Relaxed structures: Pm-3m PrCd(100) on Fm-3m MgO(100)

5 cells of PrCd(100) on 8 of MgO(100), with [02-1] along [001]; the film is strained by −2.8% and −2.8% in the plane and +5.3% along its normal. The learned potential PET-MAD placed the film on the substrate, for up to three pairs of terminations. DFT then relaxed up to 6 Å on each side of the interface, with the rest of the substrate held and the rest of the film rigid, and the same atoms of each slab alone.

The interface (15 Cd, 72 Mg, 72 O and 15 Pr atoms), relaxed in r2SCAN+rVV10:
174
Lattice="5.9181 5.9181 0 -5.9181 5.9181 0 0 0 43.2" pbc="T T F"
O 1.477 1.479 6.64
O -1.482 4.438 6.64
O 1.477 4.438 6.64
O 4.436 4.438 6.64
O -1.482 7.397 6.64
O 1.477 7.398 6.64
O 4.436 7.397 6.64
O 1.477 10.357 6.64
Mg -0.003 2.959 6.656
Mg 2.956 2.959 6.656
Mg -2.962 5.918 6.656
Mg -0.003 5.918 6.656
Mg 2.956 5.918 6.656
Mg 5.915 5.918 6.656
Mg -0.003 8.877 6.656
Mg 2.956 8.877 6.656
Mg 1.477 1.479 8.744
Mg -1.482 4.439 8.744
Mg 1.477 4.439 8.744
Mg 4.436 4.439 8.744
Mg -1.482 7.397 8.744
Mg 1.477 7.397 8.744
Mg 4.436 7.397 8.744
Mg 1.477 10.357 8.744
O -0.003 2.958 8.763
O 2.956 2.959 8.763
O -2.962 5.918 8.763
O -0.003 5.918 8.763
O 2.956 5.918 8.763
O 5.915 5.918 8.763
O -0.003 8.877 8.763
O 2.956 8.877 8.763
Mg -0.002 2.959 10.838
Mg 2.957 2.959 10.838
Mg -2.961 5.918 10.838
Mg -0.002 5.918 10.838
Mg 2.957 5.918 10.838
Mg 5.916 5.918 10.838
Mg -0.002 8.877 10.838
Mg 2.957 8.877 10.838
O 1.478 1.479 10.856
O -1.481 4.438 10.856
O 1.478 4.438 10.856
O 4.437 4.438 10.856
O -1.481 7.397 10.856
O 1.478 7.397 10.856
O 4.437 7.397 10.856
O 1.478 10.356 10.856
O 0 0 12.938
Mg -1.48 1.48 12.938
Mg 1.48 1.48 12.938
O -2.959 2.959 12.938
O 0 2.959 12.938
O 2.959 2.959 12.938
Mg -4.439 4.439 12.938
Mg -1.48 4.439 12.938
Mg 1.479 4.439 12.938
Mg 4.439 4.439 12.938
O -2.959 5.918 12.938
O 0 5.918 12.938
O 2.959 5.918 12.938
Mg -1.48 7.398 12.938
Mg 1.479 7.398 12.938
O 0 8.877 12.938
Mg 0 0 15.031
O -1.48 1.48 15.031
O 1.48 1.48 15.031
Mg -2.959 2.959 15.031
Mg 0 2.959 15.031
Mg 2.959 2.959 15.031
O -4.439 4.439 15.031
O -1.48 4.439 15.031
O 1.479 4.439 15.031
O 4.439 4.439 15.031
Mg -2.959 5.918 15.031
Mg 0 5.918 15.031
Mg 2.959 5.918 15.031
O -1.48 7.398 15.031
O 1.479 7.398 15.031
Mg 0 8.877 15.031
O 0 0 17.123
Mg -1.48 1.48 17.123
Mg 1.48 1.48 17.123
O -2.959 2.959 17.123
O 0 2.959 17.123
O 2.959 2.959 17.123
Mg -4.439 4.439 17.123
Mg -1.48 4.439 17.123
Mg 1.479 4.439 17.123
Mg 4.439 4.439 17.123
O -2.959 5.918 17.123
O 0 5.918 17.123
O 2.959 5.918 17.123
Mg -1.48 7.398 17.123
Mg 1.479 7.398 17.123
O 0 8.877 17.123
Mg -2.96 2.96 19.235
Mg -0.01 2.952 19.227
O -4.432 4.439 19.236
O -1.484 4.432 19.238
O 1.471 4.438 19.216
O 4.447 4.449 19.218
Mg -5.91 5.925 19.224
Mg -2.958 5.91 19.231
Mg -0.004 5.916 19.22
Mg 2.954 5.928 19.219
O -4.439 7.394 19.223
O -1.474 7.393 19.22
O 1.479 7.403 19.229
O 4.435 7.4 19.233
Mg -2.957 8.875 19.203
Mg 0.01 8.881 19.223
O -2.95 8.877 21.243
O -0.023 2.939 21.342
Mg 1.459 4.43 21.288
Mg 4.46 4.465 21.284
O -5.898 5.936 21.34
O -0.004 5.913 21.322
O 2.94 5.939 21.305
Mg -4.428 7.393 21.324
Mg -1.468 7.387 21.308
Mg 1.474 7.415 21.343
O 0.02 8.887 21.326
Mg -4.42 4.439 21.369
Mg -1.495 4.421 21.364
O -2.953 5.904 21.352
Mg 4.422 7.399 21.357
O 2.952 8.872 21.395
Mg -2.896 8.931 23.227
O 1.495 4.401 23.34
O 4.423 4.466 23.33
Mg 2.906 5.849 23.37
Mg -5.896 5.919 23.438
Mg 0.001 5.894 23.395
O -1.474 7.432 23.381
Mg -0.067 8.923 23.439
Mg 0.011 2.939 23.463
O -1.45 4.432 23.539
O -4.45 4.458 23.544
Mg -2.909 5.948 23.515
O 4.394 7.32 23.529
O -4.356 7.463 23.452
O 1.419 7.375 23.569
Mg 2.932 8.861 23.613
Pr 2.024 2.243 25.995
Pr 4.344 6.745 26.149
Pr -1.049 4.341 26.297
Pr 0.778 7.363 26.264
Pr -4.554 4.737 26.378
Cd -1.296 9.633 27.762
Cd 1.818 4.907 27.936
Cd -2.139 6.573 28.172
Cd 2.912 8.641 28.39
Cd 0.365 1.701 28.507
Pr -4.413 5.106 30.121
Pr 0.388 7.532 30.053
Pr -0.749 4.122 30.158
Pr 3.904 6.214 30.163
Pr 2.791 2.817 30.315
Cd 0.388 1.614 32.139
Cd 1.572 5.165 32.139
Cd -1.979 6.348 32.139
Cd 2.756 8.716 32.139
Cd -0.795 9.899 32.139
Pr 2.753 2.789 34.216
Pr -0.798 3.973 34.216
Pr -4.348 5.156 34.216
Pr 3.937 6.34 34.216
Pr 0.386 7.524 34.216
Cd 0.388 1.606 36.189
Cd 1.572 5.157 36.189
Cd -1.979 6.341 36.189
Cd 2.755 8.708 36.189
Cd -0.796 9.892 36.189

The strained slab of Pm-3m PrCd(100) alone (15 Cd and 15 Pr atoms), relaxed in r2SCAN+rVV10:
30
Lattice="5.9181 5.9181 0 -5.9181 5.9181 0 0 0 24" pbc="T T F"
Pr -0.721 3.99 7.248
Pr -4.272 5.174 7.248
Pr 4.014 6.358 7.248
Pr 0.463 7.541 7.248
Pr -3.088 8.725 7.248
Cd 0.463 1.623 9.081
Cd 1.647 5.174 9.081
Cd -1.904 6.358 9.081
Cd 2.83 8.725 9.081
Cd -0.721 9.909 9.081
Pr -0.721 3.99 11.067
Pr -4.272 5.174 11.067
Pr 4.014 6.357 11.067
Pr 0.463 7.541 11.067
Pr -3.088 8.725 11.067
Cd 0.463 1.624 13.053
Cd 1.646 5.175 13.053
Cd -1.905 6.358 13.053
Cd 2.83 8.726 13.053
Cd -0.721 9.909 13.053
Pr -0.723 3.983 15.129
Pr -4.274 5.166 15.129
Pr 4.011 6.35 15.129
Pr 0.46 7.534 15.129
Pr -3.091 8.717 15.129
Cd 0.462 1.616 17.102
Cd 1.646 5.167 17.102
Cd -1.905 6.351 17.102
Cd 2.83 8.718 17.102
Cd -0.721 9.902 17.102

The interface (15 Cd, 72 Mg, 72 O and 15 Pr atoms), relaxed in r2SCAN+rVV10:
174
Lattice="5.9181 5.9181 0 -5.9181 5.9181 0 0 0 43.2" pbc="T T F"
O 1.477 1.479 6.657
Mg -0.003 2.959 6.673
Mg 2.956 2.959 6.673
O -1.482 4.438 6.657
O 1.477 4.438 6.657
O 4.436 4.438 6.657
Mg -2.962 5.918 6.673
Mg -0.003 5.918 6.673
Mg 2.956 5.918 6.673
Mg 5.915 5.918 6.673
O -1.482 7.397 6.657
O 1.477 7.398 6.657
O 4.436 7.397 6.657
Mg -0.003 8.877 6.673
Mg 2.956 8.877 6.673
O 1.477 10.357 6.657
Mg 1.477 1.479 8.761
O -0.003 2.958 8.78
O 2.956 2.959 8.78
Mg -1.482 4.439 8.761
Mg 1.477 4.439 8.761
Mg 4.436 4.439 8.761
O -2.962 5.918 8.78
O -0.003 5.918 8.78
O 2.956 5.918 8.78
O 5.915 5.918 8.78
Mg -1.482 7.397 8.761
Mg 1.477 7.397 8.761
Mg 4.436 7.397 8.761
O -0.003 8.877 8.78
O 2.956 8.877 8.78
Mg 1.477 10.357 8.761
O 1.478 1.479 10.873
Mg -0.002 2.959 10.856
Mg 2.957 2.959 10.856
O -1.481 4.438 10.873
O 1.478 4.438 10.873
O 4.437 4.438 10.873
Mg -2.961 5.918 10.856
Mg -0.002 5.918 10.856
Mg 2.957 5.918 10.856
Mg 5.916 5.918 10.856
O -1.481 7.397 10.873
O 1.478 7.397 10.873
O 4.437 7.397 10.873
Mg -0.002 8.877 10.856
Mg 2.957 8.877 10.856
O 1.478 10.356 10.873
O 0 0 12.956
Mg -1.48 1.48 12.956
Mg 1.48 1.48 12.956
O -2.959 2.959 12.956
O 0 2.959 12.956
O 2.959 2.959 12.956
Mg -4.439 4.439 12.956
Mg -1.48 4.439 12.956
Mg 1.479 4.439 12.956
Mg 4.439 4.439 12.956
O -2.959 5.918 12.956
O 0 5.918 12.956
O 2.959 5.918 12.956
Mg -1.48 7.398 12.956
Mg 1.479 7.398 12.956
O 0 8.877 12.956
Mg 0 0 15.048
O -1.48 1.48 15.048
O 1.48 1.48 15.048
Mg -2.959 2.959 15.048
Mg 0 2.959 15.048
Mg 2.959 2.959 15.048
O -4.439 4.439 15.048
O -1.48 4.439 15.048
O 1.479 4.439 15.048
O 4.439 4.439 15.048
Mg -2.959 5.918 15.048
Mg 0 5.918 15.048
Mg 2.959 5.918 15.048
O -1.48 7.398 15.048
O 1.479 7.398 15.048
Mg 0 8.877 15.048
O 0 0 17.14
Mg -1.48 1.48 17.14
Mg 1.48 1.48 17.14
O -2.959 2.959 17.14
O 0 2.959 17.14
O 2.959 2.959 17.14
Mg -4.439 4.439 17.14
Mg -1.48 4.439 17.14
Mg 1.479 4.439 17.14
Mg 4.439 4.439 17.14
O -2.959 5.918 17.14
O 0 5.918 17.14
O 2.959 5.918 17.14
Mg -1.48 7.398 17.14
Mg 1.479 7.398 17.14
O 0 8.877 17.14
O 1.475 1.48 19.241
Mg -0.001 2.959 19.242
Mg 2.956 2.962 19.242
O -1.478 4.437 19.24
O 1.48 4.441 19.246
O 4.435 4.441 19.246
Mg -2.96 5.918 19.237
Mg 0.003 5.92 19.241
Mg 2.959 5.919 19.247
Mg 5.914 5.916 19.243
O -1.48 7.401 19.239
O 1.482 7.398 19.246
O 4.437 7.394 19.246
Mg -0.001 8.878 19.242
Mg 2.96 8.874 19.243
O 1.477 10.354 19.241
Mg 1.472 1.479 21.338
O -0.003 2.954 21.346
O 2.952 2.971 21.342
Mg -1.474 4.436 21.336
O -2.962 5.916 21.313
O 0.01 5.926 21.338
Mg -1.48 7.404 21.334
O -0.003 8.881 21.346
O 2.967 8.864 21.349
Mg 1.477 10.35 21.34
Mg 1.476 4.445 21.356
Mg 4.43 4.438 21.356
O 2.962 5.922 21.38
O 5.902 5.912 21.353
Mg 1.484 7.402 21.357
Mg 4.441 7.392 21.356
Mg -2.944 2.996 23.45
O -4.435 4.437 23.425
O -1.477 4.443 23.416
Mg -2.953 5.916 23.378
Mg -0.034 5.94 23.431
O -4.439 7.39 23.423
O -1.488 7.399 23.412
Mg -2.985 8.839 23.433
O -1.458 1.467 23.547
Mg 0.008 2.97 23.458
O 4.418 4.418 23.531
O 1.46 4.451 23.488
Mg -5.88 5.898 23.455
Mg 2.941 5.917 23.508
O 1.486 7.421 23.503
Mg -0.008 8.874 23.456
Cd -1.06 1.334 26.147
Cd 1.62 8.17 26.243
Cd -1.832 9.857 26.176
Cd 0.618 4.817 26.285
Cd -3.146 6.029 26.384
Pr 1.577 2.466 28.239
Pr -1.904 3.663 28.233
Pr -0.775 7.275 28.213
Pr 0.433 10.75 28.258
Pr 2.817 6.019 28.357
Cd -0.736 1.317 30.339
Cd 0.398 4.853 30.311
Cd -3.108 6.037 30.292
Cd 1.598 8.415 30.319
Cd -1.934 9.553 30.334
Pr 1.61 2.484 32.261
Pr -1.94 3.668 32.261
Pr 2.794 6.035 32.261
Pr -0.757 7.219 32.261
Pr 0.427 10.77 32.261
Cd -0.756 1.297 34.401
Cd 0.428 4.848 34.401
Cd -3.123 6.032 34.401
Cd 1.611 8.399 34.401
Cd -1.94 9.583 34.401
Pr 1.611 2.477 36.34
Pr -1.94 3.661 36.34
Pr 2.795 6.028 36.34
Pr -0.756 7.212 36.34
Pr 0.427 10.762 36.34

The strained slab of Pm-3m PrCd(100) alone (15 Cd and 15 Pr atoms), relaxed in r2SCAN+rVV10:
30
Lattice="5.9181 5.9181 0 -5.9181 5.9181 0 0 0 24" pbc="T T F"
Cd -0.761 1.314 6.975
Cd 0.422 4.865 6.975
Cd -3.129 6.049 6.975
Cd 1.606 8.416 6.975
Cd -1.945 9.6 6.975
Pr 1.605 2.498 8.943
Pr -1.946 3.681 8.943
Pr 2.789 6.049 8.943
Pr -0.762 7.232 8.943
Pr 0.422 10.783 8.943
Cd -0.762 1.316 11.02
Cd 0.421 4.867 11.02
Cd -3.13 6.051 11.02
Cd 1.605 8.418 11.02
Cd -1.946 9.602 11.02
Pr 1.604 2.5 13.027
Pr -1.947 3.684 13.027
Pr 2.787 6.051 13.027
Pr -0.764 7.235 13.027
Pr 0.42 10.786 13.027
Cd -0.763 1.313 15.168
Cd 0.421 4.864 15.168
Cd -3.13 6.048 15.168
Cd 1.604 8.415 15.168
Cd -1.946 9.599 15.168
Pr 1.604 2.493 17.106
Pr -1.946 3.677 17.106
Pr 2.788 6.044 17.106
Pr -0.763 7.228 17.106
Pr 0.421 10.778 17.106
